Relaxed structures from a DFT study of the reaction OH* + MeSO3H → O3SMe* + H2O (surface group's replacement) on hydroxylated MgO(111), with 13.1 bridging OH per nm²

They can include metastable forms and reference structures, such as a clean host or a free molecule. Learned potentials proposed many of the starting structures, and made any amorphous part.

A slab (CH26Mg36O50S), relaxed in r2SCAN+rVV10 with the first 36 atoms held:
114
Lattice="10.2758 0 0 -5.1379 8.8991 0 0 0 25" pbc="T T F"
H 0.854 1.482 6
H 5.992 1.482 6
H 3.423 2.966 6
H 8.561 2.966 6
H 0.854 4.449 6
H 5.992 4.449 6
H -1.714 5.932 6
H 3.423 5.932 6
H 0.854 7.415 6
H 5.992 7.415 6
H -1.714 8.898 6
H 3.424 8.898 6
O 0.855 1.48 6.954
O 5.993 1.48 6.954
O 3.424 2.963 6.954
O 8.562 2.963 6.954
O 0.855 4.446 6.954
O 5.993 4.446 6.954
O -1.714 5.929 6.954
O 3.424 5.929 6.954
O 0.855 7.412 6.954
O 5.993 7.412 6.954
O -1.714 8.896 6.954
O 3.424 8.896 6.954
Mg 2.567 1.48 8.016
Mg 7.705 1.48 8.016
Mg -0.002 2.963 8.016
Mg 5.136 2.963 8.016
Mg 2.567 4.446 8.016
Mg 7.705 4.446 8.016
Mg -0.002 5.93 8.016
Mg 5.136 5.93 8.016
Mg -2.57 7.413 8.016
Mg 2.567 7.413 8.016
Mg -0.002 8.896 8.016
Mg 5.136 8.896 8.016
O 4.281 1.479 9.228
O 9.417 1.482 9.23
O 1.713 2.969 9.238
O 6.851 2.961 9.232
O -0.859 4.447 9.233
O 4.277 4.447 9.236
O 1.712 5.931 9.241
O 6.843 5.929 9.235
O -0.857 7.411 9.233
O 4.277 7.412 9.239
O -3.426 8.898 9.228
O 1.715 8.891 9.241
Mg 3.425 0 10.445
Mg 8.562 0.004 10.447
Mg 0.854 1.482 10.446
Mg 3.426 2.957 10.441
Mg 0.849 4.446 10.45
Mg 5.997 4.442 10.441
Mg -1.717 5.928 10.447
Mg 3.42 5.93 10.448
Mg -4.278 7.417 10.441
Mg 5.993 1.477 10.451
Mg 8.562 2.962 10.451
Mg 0.851 7.415 10.453
O 0.001 0.004 11.634
O 2.57 1.487 11.649
O 5.141 2.959 11.636
O -2.572 7.412 11.643
O 7.707 1.473 11.663
O -0.001 2.963 11.656
O 7.7 4.446 11.655
O 2.574 4.475 11.688
O -0.004 5.923 11.659
O 5.11 5.925 11.674
O 2.576 7.391 11.703
O 0 8.898 11.653
Mg 4.303 4.407 12.833
Mg 4.312 7.451 12.838
Mg 6.853 0.008 12.909
Mg 4.28 1.484 12.892
Mg 9.42 1.48 12.89
Mg 1.719 2.954 12.879
Mg 6.851 2.968 12.884
Mg -0.862 4.442 12.889
Mg -3.423 5.931 12.89
Mg 1.673 5.927 12.881
Mg -0.87 7.418 12.864
Mg -3.421 8.898 12.876
O 0.856 1.482 13.936
O 5.995 1.491 13.942
O -1.711 2.965 13.94
O 3.426 2.977 13.911
O 0.869 4.444 13.943
O 5.977 4.455 13.927
O -1.701 5.933 13.933
O -4.275 7.42 13.894
O 0.853 7.412 13.915
O -1.706 8.895 13.932
O 3.439 8.877 13.941
O 3.434 5.951 14.24
H 3.512 3.178 14.846
H 5.814 7.359 14.834
H 0.637 7.456 14.841
H 3.34 0.025 14.881
H 0.896 1.407 14.886
H 5.952 1.542 14.894
H 8.504 2.939 14.892
H 0.813 4.198 14.863
H 5.843 4.394 14.873
H -1.827 5.939 14.88
H 3.617 8.801 14.877
S 3.642 5.906 15.738
H 1.29 5.775 16.074
O 3.939 4.558 16.181
O 4.576 6.923 16.179
H 1.949 7.421 16.344
C 2.105 6.356 16.498
H 2.23 6.143 17.558

A slab (CH26Mg36O50S), relaxed in r2SCAN+rVV10 with the first 36 atoms held:
114
Lattice="10.2758 0 0 -5.1379 8.8991 0 0 0 25" pbc="T T F"
H 0.854 1.482 6
H 5.992 1.482 6
H 3.423 2.966 6
H 8.561 2.966 6
H 0.854 4.449 6
H 5.992 4.449 6
H -1.714 5.932 6
H 3.423 5.932 6
H 0.854 7.415 6
H 5.992 7.415 6
H -1.714 8.898 6
H 3.424 8.898 6
O 0.855 1.48 6.954
O 5.993 1.48 6.954
O 3.424 2.963 6.954
O 8.562 2.963 6.954
O 0.855 4.446 6.954
O 5.993 4.446 6.954
O -1.714 5.929 6.954
O 3.424 5.929 6.954
O 0.855 7.412 6.954
O 5.993 7.412 6.954
O -1.714 8.896 6.954
O 3.424 8.896 6.954
Mg 2.567 1.48 8.016
Mg 7.705 1.48 8.016
Mg -0.002 2.963 8.016
Mg 5.136 2.963 8.016
Mg 2.567 4.446 8.016
Mg 7.705 4.446 8.016
Mg -0.002 5.93 8.016
Mg 5.136 5.93 8.016
Mg -2.57 7.413 8.016
Mg 2.567 7.413 8.016
Mg -0.002 8.896 8.016
Mg 5.136 8.896 8.016
O 4.28 1.479 9.233
O 9.419 1.481 9.229
O 1.715 2.969 9.242
O 6.849 2.963 9.228
O -0.858 4.448 9.233
O 4.276 4.447 9.24
O 1.712 5.926 9.241
O 6.843 5.931 9.236
O -0.858 7.412 9.232
O 4.278 7.412 9.235
O -3.425 8.898 9.231
O 1.713 8.891 9.236
Mg 8.564 0.003 10.442
Mg 5.996 1.48 10.445
Mg 3.425 2.957 10.448
Mg 8.561 2.961 10.447
Mg 5.997 4.443 10.442
Mg -1.716 5.933 10.448
Mg 3.421 5.93 10.448
Mg -4.28 7.418 10.442
Mg 0.849 7.413 10.447
Mg 0.855 1.482 10.452
Mg 0.85 4.443 10.453
Mg -1.715 8.894 10.45
O 0.004 0 11.641
O 7.706 1.479 11.646
O 5.142 2.959 11.642
O 7.701 4.448 11.647
O 2.569 1.485 11.661
O 0 2.962 11.653
O 2.58 4.463 11.711
O -0.005 5.936 11.656
O 5.107 5.934 11.673
O -2.574 7.414 11.655
O 2.576 7.386 11.676
O 0 8.893 11.654
Mg 4.31 4.416 12.849
Mg 4.298 7.458 12.838
Mg 6.851 0.006 12.871
Mg 4.282 1.474 12.867
Mg 9.415 1.483 12.89
Mg 1.713 2.95 12.909
Mg 6.85 2.969 12.894
Mg -0.871 4.446 12.866
Mg 1.67 5.936 12.872
Mg 6.85 5.93 12.874
Mg -0.856 7.418 12.904
Mg -3.428 8.89 12.893
O 3.423 0.007 13.939
O 0.855 1.477 13.942
O 5.983 1.484 13.934
O -1.709 2.971 13.936
O 3.443 2.983 13.944
O 0.852 4.45 13.911
O 5.984 4.453 13.915
O -1.714 5.93 13.932
O 0.874 7.413 13.943
O 5.972 7.405 13.927
O 3.422 8.898 13.899
O 3.409 5.941 14.238
H 3.722 2.832 14.844
H 0.667 4.376 14.842
H 5.85 4.637 14.848
H 3.391 8.705 14.839
H 0.797 1.379 14.889
H 6.071 1.45 14.884
H 8.496 2.934 14.886
H -1.786 5.913 14.884
H 5.944 7.284 14.876
H 1.026 7.504 14.882
H -1.714 8.872 14.893
S 3.548 6.087 15.738
H 2.474 3.984 15.985
O 4.87 5.686 16.176
O 3.115 7.396 16.189
H 1.409 5.365 16.406
C 2.411 4.948 16.483
H 2.705 4.88 17.528

A slab (CH26Mg36O50S), relaxed in r2SCAN+rVV10 with the first 36 atoms held:
114
Lattice="10.2758 0 0 -5.1379 8.8991 0 0 0 25" pbc="T T F"
H 0.854 1.482 6
H 5.992 1.482 6
H 3.423 2.966 6
H 8.561 2.966 6
H 0.854 4.449 6
H 5.992 4.449 6
H -1.714 5.932 6
H 3.423 5.932 6
H 0.854 7.415 6
H 5.992 7.415 6
H -1.715 8.898 6
H 3.424 8.898 6
O 0.855 1.48 6.954
O 5.993 1.48 6.954
O 3.424 2.963 6.954
O 8.562 2.963 6.954
O 0.855 4.446 6.954
O 5.993 4.446 6.954
O -1.714 5.929 6.954
O 3.424 5.929 6.954
O 0.855 7.412 6.954
O 5.993 7.412 6.954
O -1.714 8.896 6.954
O 3.424 8.896 6.954
Mg 2.567 1.48 8.017
Mg 7.705 1.48 8.017
Mg -0.002 2.963 8.017
Mg 5.136 2.963 8.017
Mg 2.567 4.446 8.017
Mg 7.705 4.446 8.017
Mg -0.002 5.93 8.017
Mg 5.136 5.93 8.017
Mg -2.57 7.413 8.017
Mg 2.567 7.413 8.017
Mg -0.002 8.896 8.017
Mg 5.136 8.896 8.017
O -0.857 1.483 9.232
O 4.281 1.482 9.233
O 1.714 2.97 9.241
O 6.849 2.963 9.234
O -0.859 4.445 9.231
O 4.278 4.446 9.242
O 1.714 5.928 9.239
O 6.843 5.929 9.239
O -0.859 7.413 9.229
O 4.281 7.41 9.237
O -3.427 8.897 9.229
O 1.715 8.892 9.236
Mg 8.563 0.003 10.442
Mg 5.996 1.479 10.448
Mg 0.848 4.444 10.448
Mg -1.716 5.928 10.446
Mg 3.425 5.926 10.448
Mg -4.279 7.418 10.442
Mg 0.849 7.416 10.442
Mg -1.717 8.896 10.445
Mg 0.857 1.483 10.451
Mg 3.424 2.96 10.454
Mg 8.563 2.964 10.451
Mg 5.996 4.442 10.45
O -0.001 0.004 11.637
O -0.009 5.928 11.635
O -2.577 7.412 11.649
O -0.001 8.895 11.643
O 2.565 1.48 11.653
O 7.708 1.476 11.656
O 0.004 2.969 11.664
O 5.144 2.965 11.66
O 7.705 4.448 11.657
O 2.581 4.465 11.704
O 5.109 5.921 11.688
O 2.584 7.393 11.675
Mg 1.662 5.939 12.839
Mg 4.303 7.452 12.833
Mg 6.846 -0.001 12.89
Mg 4.282 1.467 12.865
Mg 9.413 1.479 12.884
Mg 1.699 2.961 12.909
Mg 6.855 2.963 12.891
Mg -0.859 4.448 12.89
Mg 4.301 4.415 12.882
Mg -3.422 5.941 12.879
Mg -0.862 7.417 12.877
Mg -3.429 8.894 12.893
O 3.421 0.006 13.932
O 0.845 1.476 13.942
O 5.984 1.49 13.934
O 3.425 2.962 13.915
O 8.56 2.965 13.941
O 0.865 4.47 13.942
O 5.986 4.461 13.945
O -1.716 5.929 13.936
O 0.845 7.416 13.895
O 5.981 7.408 13.91
O 3.425 8.878 13.928
O 3.401 5.93 14.241
H 3.489 2.75 14.841
H 0.996 7.288 14.834
H 5.764 7.38 14.845
H 0.817 1.414 14.894
H 6.037 1.377 14.881
H -1.67 2.928 14.893
H 6.216 4.546 14.867
H 0.833 4.66 14.878
H -1.674 6.004 14.887
H -1.699 8.814 14.882
H 3.54 8.798 14.875
S 3.341 6.133 15.739
H 4.605 4.146 16.078
O 1.998 6.455 16.182
O 4.375 7.048 16.182
H 2.845 3.914 16.337
C 3.697 4.571 16.497
H 3.814 4.782 17.558
